Relaxed surfaces of LiLa2Se3 (P-3m1)

Miller indices refer to the conventional cell with roughly a = 4.3 Å, c = 10.0 Å. A slab's termination, or an adsorbate's site, needn't be the most stable one. Unless it was free, the lattice is the bulk crystal's, which may come from another functional.

A (0001) slab (8 La, 4 Li and 12 Se atoms), relaxed in r2SCAN+rVV10:
24
Lattice="4.2587 0 0 0 7.3763 0 0 0 35.7941" pbc="T T F"
Li 0 7.321 8.455
Se 2.129 1.159 9.273
Se 0 4.976 9.376
La 0 2.491 10.986
La 2.129 6.12 11.079
Se 2.129 3.655 12.847
Se 0 0.036 12.864
La 2.129 1.235 14.697
La 0 4.914 14.652
Se 0 2.47 16.377
Se 2.129 6.135 16.364
Li 2.129 3.72 17.887
Li 0 7.345 17.908
Se 2.129 1.218 19.417
Se 0 4.929 19.43
La 0 2.453 21.097
La 2.129 6.151 21.143
Se 0 0.033 22.947
Se 2.129 3.652 22.93
La 0 4.944 24.715
La 2.129 1.197 24.808
Se 2.129 6.089 26.419
Se 0 2.529 26.521
Li 2.129 3.744 27.34

A (10-12) slab (10 La, 5 Li and 15 Se atoms), relaxed in r2SCAN+rVV10:
30
Lattice="4.2587 0 0 0 12.4883 0 0 0 27.7291" pbc="T T F"
Se 0 4.092 7.764
Se 0 12.297 7.784
Se 0 8.275 7.921
La 2.129 1.873 7.983
La 2.129 6.298 8.081
Li 2.129 10.088 8.192
Li 0 8.154 10.791
Se 2.129 10.078 10.823
La 0 12.205 10.795
Se 2.129 1.879 10.903
La 0 4.03 10.931
Se 2.129 6.168 10.957
Se 0 7.892 13.79
La 2.129 9.976 13.81
La 2.129 1.93 13.919
Se 0 4.014 13.94
Li 2.129 5.953 13.865
Se 0 12.197 13.865
Se 2.129 5.738 16.772
La 0 7.876 16.798
Se 2.129 10.027 16.826
Se 2.129 1.828 16.906
Li 0 3.752 16.938
La 0 12.189 16.934
Li 2.129 1.818 19.538
La 2.129 5.608 19.648
La 2.129 10.033 19.746
Se 0 3.631 19.808
Se 0 12.097 19.945
Se 0 7.814 19.965

A (10-13) slab (20 La, 10 Li and 30 Se atoms), relaxed in r2SCAN+rVV10:
60
Lattice="8.5174 0 0 2.1293 14.9656 0 0 0 28.057" pbc="T T F"
Se 2.061 2.064 8.097
Se 6.454 2.064 8.097
Li 8.517 0.544 8.27
La 4.258 3.972 8.717
La 8.516 4.081 8.716
Se 2.154 6.222 8.931
Se 6.361 6.224 8.932
La 4.252 8.316 9.684
La 8.522 8.301 9.686
Se 2.122 10.274 9.918
Se 6.394 10.264 9.911
Li 4.361 12.017 10.547
Li 8.43 12.001 10.544
Se 2.129 14.15 10.511
Se 6.387 14.101 10.655
La 2.162 1.246 11.004
La 6.354 1.245 11.004
Se 8.516 3.369 11.543
Se 4.258 3.371 11.58
La 2.137 5.498 12.009
La 6.379 5.5 12.007
Se 4.258 7.583 12.472
Se 8.517 7.576 12.475
Li 2.127 9.585 12.654
Li 6.391 9.566 12.674
Se 4.256 11.423 13.117
Se 8.521 11.424 13.12
La 2.13 13.503 13.507
La 6.388 13.486 13.548
Se 2.129 0.666 14.029
Se 6.388 0.666 14.029
La 4.258 2.794 14.55
La 8.517 2.811 14.509
Se 2.132 4.874 14.94
Se 6.385 4.874 14.937
Li 4.261 6.712 15.403
Li 8.514 6.731 15.383
Se 2.13 8.715 15.585
Se 6.389 8.721 15.582
La 4.251 10.799 16.048
La 8.526 10.798 16.05
Se 2.13 12.926 16.477
Se 6.389 12.928 16.514
La 2.097 0.086 17.053
La 6.422 0.087 17.053
Se 8.519 2.197 17.402
Se 4.259 2.147 17.546
Li 2.027 4.28 17.51
Li 6.475 4.297 17.513
Se 4.266 6.024 18.139
Se 8.511 6.033 18.146
La 2.136 7.981 18.373
La 6.383 7.996 18.371
Se 4.234 10.076 19.126
Se 8.544 10.073 19.125
La 6.389 12.216 19.341
La 2.13 12.326 19.34
Li 4.259 0.787 19.787
Se 4.327 14.233 19.96
Se 8.451 14.234 19.96

A (10-11) slab (20 La, 10 Li and 30 Se atoms), relaxed in r2SCAN+rVV10:
60
Lattice="8.5174 0 0 2.1293 10.7308 0 0 0 32.9572" pbc="T T F"
Se 4.192 8.702 8.42
Se 8.586 8.708 8.427
Li 2.134 10.055 8.498
La 2.128 6.789 9.139
La 6.39 6.965 9.067
Se 4.304 4.699 9.388
Se 8.474 4.685 9.403
La 2.158 2.707 10.243
La 6.362 2.673 10.23
Se 4.25 0.643 10.617
Se 8.53 0.654 10.594
Li 4.318 9.433 11.113
Li 8.461 9.416 11.132
Se 2.128 7.601 11.918
Se 6.39 7.595 11.885
La 4.25 5.532 12.454
La 8.527 5.532 12.456
Se 6.387 3.456 13.049
Se 2.13 3.458 13.062
La 4.254 1.324 13.531
La 8.523 1.339 13.534
Se 4.256 10.047 14.122
Se 8.521 10.051 14.121
Li 2.134 8.194 14.742
Li 6.383 8.192 14.772
Se 4.262 6.351 15.354
Se 8.514 6.35 15.352
La 2.129 4.353 15.935
La 6.388 4.352 15.94
Se 4.259 2.199 16.479
Se 8.517 2.194 16.478
La 2.129 0.04 17.022
La 6.388 0.04 17.018
Se 2.126 8.773 17.603
Se 6.392 8.773 17.606
Li 4.254 6.93 18.216
Li 8.522 6.931 18.185
Se 2.132 5.077 18.836
Se 6.385 5.073 18.836
La 4.253 3.054 19.424
La 8.522 3.069 19.426
Se 2.128 0.935 19.895
Se 6.389 0.937 19.908
La 2.138 9.592 20.504
La 6.379 9.591 20.501
Se 4.26 7.523 21.039
Se 8.515 7.529 21.072
Li 2.07 5.69 21.844
Li 6.444 5.708 21.825
Se 8.526 3.749 22.34
Se 4.246 3.739 22.363
La 2.101 1.686 22.714
La 6.414 1.719 22.727
Se 2.084 10.425 23.57
Se 6.431 10.438 23.555
La 4.26 8.335 23.818
La 8.515 8.159 23.89
Li 4.254 5.069 24.459
Se 2.196 6.422 24.537
Se 6.319 6.416 24.53

A (10-13) slab (10 La, 5 Li and 15 Se atoms), relaxed in r2SCAN+rVV10 with the first 11 atoms held:
30
Lattice="4.2587 0 0 2.1293 14.9656 0 0 0 27.7589" pbc="T T F"
La 2.129 5.526 12.062
Se 4.259 7.578 12.489
Li 2.129 9.512 12.787
Se 4.259 11.447 13.085
La 2.129 13.498 13.512
Se 2.129 0.666 14.029
La 4.259 2.8 14.545
Se 2.129 4.851 14.972
Li 4.259 6.785 15.27
Se 2.129 8.72 15.568
La 4.259 10.771 15.995
Se 2.129 1.975 8.062
Li 4.259 0.527 8.351
La 4.259 4.036 8.789
Se 2.129 6.213 8.955
La 4.259 8.285 9.683
Se 2.129 10.263 9.902
Li 4.259 11.942 10.517
Se 2.129 14.174 10.548
La 2.129 1.334 11.062
Se 4.259 3.417 11.624
Se 2.129 12.921 16.506
La 2.129 0.122 17.13
Se 4.259 2.18 17.445
Li 2.129 4.198 17.539
Se 4.259 5.978 18.121
La 2.129 7.901 18.345
Se 4.259 9.997 19.062
La 2.129 12.206 19.365
Se 4.259 14.064 19.913

A (10-10) slab (8 La, 4 Li and 12 Se atoms), relaxed in r2SCAN+rVV10 with the first 12 atoms held:
24
Lattice="4.2587 0 0 0 10.0771 0 0 0 31.6219" pbc="T T F"
Se 2.129 1.523 12.738
La 2.129 6.857 12.738
Li 0 0 13.967
Se 0 5.039 13.967
La 2.129 3.22 15.196
Se 2.129 8.554 15.196
Se 0 1.523 16.426
La 0 6.857 16.426
Li 2.129 0 17.655
Se 2.129 5.039 17.655
La 0 3.22 18.884
Se 0 8.554 18.884
Se 2.129 8.816 8.251
La 0 7.139 9.1
Se 2.129 5.065 10.159
Li 2.129 9.761 10.646
La 0 3.384 11.608
Se 0 8.631 11.617
Se 2.129 1.446 20.005
La 2.129 6.693 20.014
Li 0 0.316 20.976
Se 0 5.012 21.463
La 2.129 2.939 22.522
Se 0 1.262 23.371

A (10-11) slab (10 La, 5 Li and 15 Se atoms), relaxed in r2SCAN+rVV10 with the first 14 atoms held:
30
Lattice="4.2587 0 0 2.1293 10.7308 0 0 0 32.3262" pbc="T T F"
La 4.259 5.595 12.486
Se 2.129 3.464 13.015
La 4.259 1.333 13.544
Se 4.259 10.048 14.116
Li 2.129 8.196 14.747
Se 4.259 6.343 15.378
La 2.129 4.327 15.949
Se 4.259 2.196 16.479
La 2.129 0.066 17.008
Se 2.129 8.781 17.579
Li 4.259 6.928 18.21
Se 2.129 5.075 18.841
La 4.259 3.059 19.413
Se 2.129 0.929 19.942
Se 4.259 8.741 8.393
Li 2.129 10.056 8.554
La 2.129 6.795 9.16
Se 4.259 4.712 9.39
La 2.129 2.77 10.214
Se 4.259 0.678 10.6
Li 4.259 9.427 11.277
Se 2.129 7.662 11.917
La 2.129 9.538 20.464
Se 4.259 7.523 21.045
Li 2.129 5.642 21.923
Se 4.259 3.712 22.33
La 2.129 1.745 22.773
Se 2.129 10.406 23.504
La 4.259 8.102 23.903
Se 2.129 6.357 24.493

A (20-21) slab (12 La, 6 Li and 18 Se atoms), relaxed in r2SCAN+rVV10 with the first 15 atoms held:
36
Lattice="4.2587 0 0 2.1293 20.4888 0 0 0 28.2812" pbc="T T F"
La 4.259 12.194 12.302
Li 2.129 19.161 12.327
La 2.129 5.639 12.352
Se 4.259 3.628 13.234
Se 2.129 10.304 13.205
Se 4.259 17.442 13.262
La 2.129 1.618 14.116
Li 4.259 8.585 14.141
La 2.129 15.551 14.166
Se 4.259 13.541 15.048
Se 2.129 20.217 15.019
Se 2.129 6.865 15.076
La 2.129 11.53 15.929
La 4.259 4.975 15.98
Li 4.259 18.497 15.955
Se 2.129 8.596 8.394
La 4.259 6.763 8.875
Se 2.129 4.512 9.405
Li 4.259 19.27 9.592
Se 2.129 17.932 9.676
La 4.259 2.628 10.558
La 4.259 16.1 10.682
Li 2.129 8.901 10.927
Se 2.129 0.596 11.251
Se 2.129 14.07 11.266
Se 4.259 7.631 11.643
Se 4.259 9.569 16.678
Se 2.129 16.63 16.93
Se 2.129 3.031 16.982
Li 2.129 8.302 17.409
La 4.259 0.793 17.744
La 4.259 14.733 17.688
Se 4.259 19.632 18.524
Se 2.129 12.754 18.812
La 4.259 10.519 19.437
Se 2.129 8.698 19.936

A (30-31) slab (18 La, 9 Li and 27 Se atoms), relaxed in r2SCAN+rVV10 with the first 27 atoms held:
54
Lattice="4.2587 0 0 2.1293 30.4553 0 0 0 29.4325" pbc="T T F"
La 4.259 12.603 12.055
Se 2.129 24.561 12.276
La 2.129 6.063 12.496
Se 4.259 17.899 12.701
Li 2.129 29.562 12.886
Se 2.129 10.77 13.07
La 4.259 22.606 13.276
Se 4.259 4.108 13.496
La 2.129 16.066 13.716
Se 4.259 27.901 13.922
Li 4.259 9.11 14.106
Se 2.129 20.773 14.29
La 2.129 2.154 14.496
Se 4.259 14.111 14.716
La 2.129 26.068 14.937
Se 2.129 7.449 15.142
Li 4.259 19.113 15.326
Se 4.259 0.321 15.511
La 2.129 12.157 15.716
Se 4.259 24.114 15.937
La 4.259 5.616 16.157
Se 2.129 17.452 16.362
Li 4.259 29.115 16.547
Se 4.259 10.324 16.731
La 2.129 22.16 16.937
Se 2.129 3.662 17.157
La 4.259 15.619 17.377
Se 2.129 8.787 8.374
La 4.259 6.983 8.961
Se 2.129 18.426 9.394
Se 2.129 4.771 9.615
La 4.259 16.659 10.062
Li 4.259 29.548 10.106
Se 2.129 28.215 10.279
La 4.259 2.961 10.879
Li 2.129 9.226 10.875
Se 2.129 14.508 10.905
La 4.259 26.469 11.416
Se 2.129 0.972 11.683
Se 4.259 8.016 11.675
Li 2.129 19.095 11.87
Li 2.129 9.133 17.568
Se 2.129 27.308 17.647
Se 4.259 20.24 17.796
La 4.259 1.526 18.163
Se 2.129 13.718 18.529
La 4.259 25.459 18.507
Li 2.129 19.031 18.613
Se 4.259 30.393 19.057
La 4.259 11.565 19.373
Se 2.129 23.549 19.743
Se 2.129 9.8 20.038
La 4.259 21.358 20.495
Se 2.129 19.569 21.107

A (30-31) slab (28 La, 14 Li and 42 Se atoms), relaxed in r2SCAN+rVV10 with the first 27 atoms held:
84
Lattice="4.2587 0 0 2.1293 30.4553 0 0 0 35.5341" pbc="T T F"
Se 2.129 7.449 15.142
Li 4.259 19.113 15.326
Se 4.259 0.321 15.511
La 2.129 12.157 15.716
Se 4.259 24.114 15.937
La 4.259 5.616 16.157
Se 2.129 17.452 16.362
Li 4.259 29.115 16.547
Se 4.259 10.324 16.731
La 2.129 22.16 16.937
Se 2.129 3.662 17.157
La 4.259 15.619 17.377
Se 2.129 27.455 17.583
Li 2.129 8.663 17.767
Se 4.259 20.327 17.951
La 4.259 1.707 18.157
Se 2.129 13.664 18.377
La 4.259 25.622 18.597
Se 4.259 7.002 18.803
Li 2.129 18.666 18.987
Se 4.259 30.329 19.172
La 4.259 11.71 19.377
Se 2.129 23.667 19.598
La 2.129 5.169 19.818
Se 4.259 17.005 20.023
Li 2.129 28.669 20.208
Se 2.129 9.877 20.392
Se 2.129 8.734 8.43
La 4.259 6.953 9.025
Se 2.129 18.708 9.615
Se 2.129 4.714 9.661
Li 4.259 29.541 10.08
La 4.259 16.918 10.193
Se 2.129 28.202 10.252
La 4.259 2.92 10.925
Li 2.129 9.212 10.948
Se 2.129 14.71 10.905
La 4.259 26.468 11.394
Se 2.129 0.932 11.691
Se 4.259 7.926 11.756
La 4.259 12.859 12.109
Li 2.129 19.17 12.131
Se 2.129 24.499 12.148
La 2.129 5.944 12.559
Se 2.129 10.948 12.916
Se 4.259 17.893 12.922
Li 2.129 29.52 12.903
La 4.259 22.748 13.372
Se 4.259 4.102 13.576
La 2.129 15.95 13.792
Se 4.259 27.905 13.895
Se 2.129 20.826 14.201
Li 4.259 9.022 14.253
La 2.129 2.168 14.457
Se 4.259 14.077 14.767
La 2.129 26.019 14.95
La 4.259 21.705 20.582
Se 4.259 3.248 20.755
La 2.129 15.196 21.048
Li 4.259 8.271 21.304
Se 4.259 26.901 21.376
Se 2.129 19.877 21.618
La 2.129 1.385 21.741
Se 4.259 13.267 22.001
La 2.129 24.995 22.185
Se 2.129 6.408 22.62
Se 2.129 29.885 22.603
La 2.129 11.384 22.959
Li 4.259 18.187 22.952
La 4.259 4.475 23.408
Se 4.259 23.187 23.37
Li 4.259 28.618 23.413
Se 4.259 9.438 23.806
Se 2.129 16.425 23.775
La 2.129 21.041 24.29
Se 2.129 2.631 24.623
Li 2.129 8.144 24.617
La 4.259 14.578 24.63
La 4.259 0.423 25.333
Se 4.259 19.482 25.264
Se 2.129 12.688 25.815
Se 4.259 29.093 25.919
La 4.259 10.46 26.524
Se 2.129 8.689 27.132

A (13-42) slab (22 La, 11 Li and 33 Se atoms), relaxed in r2SCAN+rVV10 with the first 30 atoms held:
66
Lattice="12.4883 0 0 3.7746 12.643 0 0 0 29.7366" pbc="T T F"
La 8.438 1.512 12.836
Se 6.176 7.843 12.832
La 4.05 1.357 12.891
Li 12.488 1.434 12.863
Se 10.086 7.669 12.895
Se 14.376 7.756 12.863
La 6.26 5.031 13.838
Se 3.998 11.362 13.835
La 1.872 4.876 13.894
Li 10.31 4.954 13.866
Se 7.908 11.188 13.897
Se 12.197 11.275 13.866
Se 10.533 2.239 14.837
La 4.081 8.551 14.841
Se 1.955 2.065 14.899
Se 6.244 2.152 14.868
La 12.182 8.396 14.896
Li 8.131 8.473 14.868
Se 8.355 5.758 15.84
La 14.391 12.07 15.843
Se 12.265 5.584 15.902
Se 4.066 5.671 15.871
La 10.003 11.915 15.899
Li 5.953 11.993 15.871
La 8.438 2.947 16.845
Se 6.176 9.278 16.842
La 4.05 2.791 16.901
Li 12.488 2.869 16.873
Se 10.086 9.103 16.904
Se 14.376 9.19 16.873
Se 8.646 2.747 8.144
La 8.552 0.107 9.131
Se 6.437 6.453 9.112
La 6.504 3.7 9.804
Se 12.14 9.787 9.814
Se 4.198 10.002 10.13
Li 10.276 3.241 10.232
Se 6.161 0.735 10.729
La 4.246 7.235 10.769
Se 10.685 0.813 10.93
La 12.191 7.053 11.072
Li 7.884 6.8 11.201
Se 4.097 4.234 11.765
Se 12.342 4.26 11.775
La 14.41 10.593 11.801
Se 8.45 4.359 11.884
La 10.159 10.591 11.961
Li 5.658 10.298 12.192
Li 10.605 6.648 17.545
La 6.104 6.355 17.775
La 14.341 6.353 17.936
Se 7.813 12.588 17.853
Se 0.146 0.043 17.962
Se 8.391 0.069 17.972
Li 8.379 10.146 18.536
La 4.072 9.894 18.665
Se 1.804 3.491 18.806
Se 6.328 3.569 19.008
La 12.017 9.712 18.968
Li 2.212 1.063 19.505
Se 12.065 6.945 19.607
La 5.984 0.603 19.932
Se 4.123 7.159 19.922
La 3.936 4.197 20.606
Se 9.826 10.494 20.624
Se 3.842 1.557 21.593

A (13-42) slab (32 La, 16 Li and 48 Se atoms), relaxed in r2SCAN+rVV10 with the first 24 atoms held:
96
Lattice="12.4883 0 0 3.7746 12.643 0 0 0 34.7489" pbc="T T F"
Se 8.355 5.758 15.84
La 14.391 12.07 15.843
Se 12.265 5.584 15.902
Se 4.066 5.671 15.871
La 10.003 11.915 15.899
Li 5.953 11.993 15.871
La 8.438 2.947 16.845
Se 6.176 9.278 16.842
La 4.05 2.791 16.901
Li 12.488 2.869 16.873
Se 10.086 9.103 16.904
Se 14.376 9.19 16.873
Se 0.223 0.154 17.845
La 6.26 6.466 17.848
Se 8.423 0.067 17.876
La 14.36 6.311 17.903
Li 10.31 6.388 17.876
Se 7.908 12.623 17.907
Se 10.533 3.673 18.847
Se 1.955 3.499 18.909
Se 6.244 3.586 18.878
La 12.182 9.83 18.906
Li 8.131 9.908 18.878
La 4.081 9.985 18.85
Se 8.843 2.869 8.197
La 8.723 0.212 9.133
Se 6.724 6.579 9.226
La 6.679 3.797 9.85
Se 12.293 9.894 9.811
Se 4.38 10.092 10.229
Li 10.323 3.296 10.355
Se 6.309 0.82 10.67
La 4.498 7.325 10.824
La 12.226 7.135 10.984
Se 10.717 0.878 11.065
Li 8.042 6.824 11.406
Se 4.189 4.328 11.716
Se 12.352 4.345 11.757
La 14.556 10.657 11.838
La 10.237 10.698 11.919
Se 8.509 4.33 12.026
Li 5.802 10.376 12.358
Se 14.462 7.746 12.771
Se 10.112 7.805 12.754
La 4.31 1.48 12.877
La 8.39 1.444 12.967
Li 12.28 1.848 13.043
Se 6.292 7.849 13.04
Se 7.937 11.266 13.733
La 1.907 4.882 13.814
Li 10.471 4.845 13.898
La 6.259 4.957 13.921
Se 12.278 11.236 13.901
Se 4.053 11.373 13.965
Se 2.03 2.071 14.735
Se 6.247 2.146 14.946
Se 10.574 2.272 14.904
La 12.211 8.404 14.881
La 4.04 8.525 14.905
Li 8.122 8.473 15.048
Li 2.187 0.785 19.7
La 6.269 0.733 19.844
Se 12.224 6.985 19.844
Se 4.063 7.112 19.803
La 10.587 0.854 19.868
Se 8.28 7.187 20.014
La 4.051 4.3 20.827
Se 10.031 10.528 20.783
Se 14.295 10.665 20.848
La 8.402 4.375 20.935
Li 12.327 4.412 20.851
Se 6.147 10.635 21.016
Se 4.018 1.408 21.708
Li 10.518 7.409 21.706
La 14.408 7.813 21.782
La 6 7.777 21.872
Se 8.336 1.511 21.978
Se 12.686 1.452 21.995
Li 8.283 11.524 22.391
Se 1.801 4.927 22.723
La 3.847 11.202 22.83
La 12.017 11.243 22.911
Se 6.121 4.929 23.033
Se 10.446 4.913 22.992
Li 2.268 2.433 23.343
Se 12.081 8.38 23.684
La 10.572 2.122 23.765
La 5.812 1.933 23.925
Se 4.001 8.437 24.079
Li 12.475 5.962 24.394
Se 9.705 11.808 24.52
La 3.631 5.461 24.899
Se 14.279 12.007 24.937
Se 3.586 2.679 25.523
La 14.075 9.045 25.616
Se 13.955 6.389 26.552
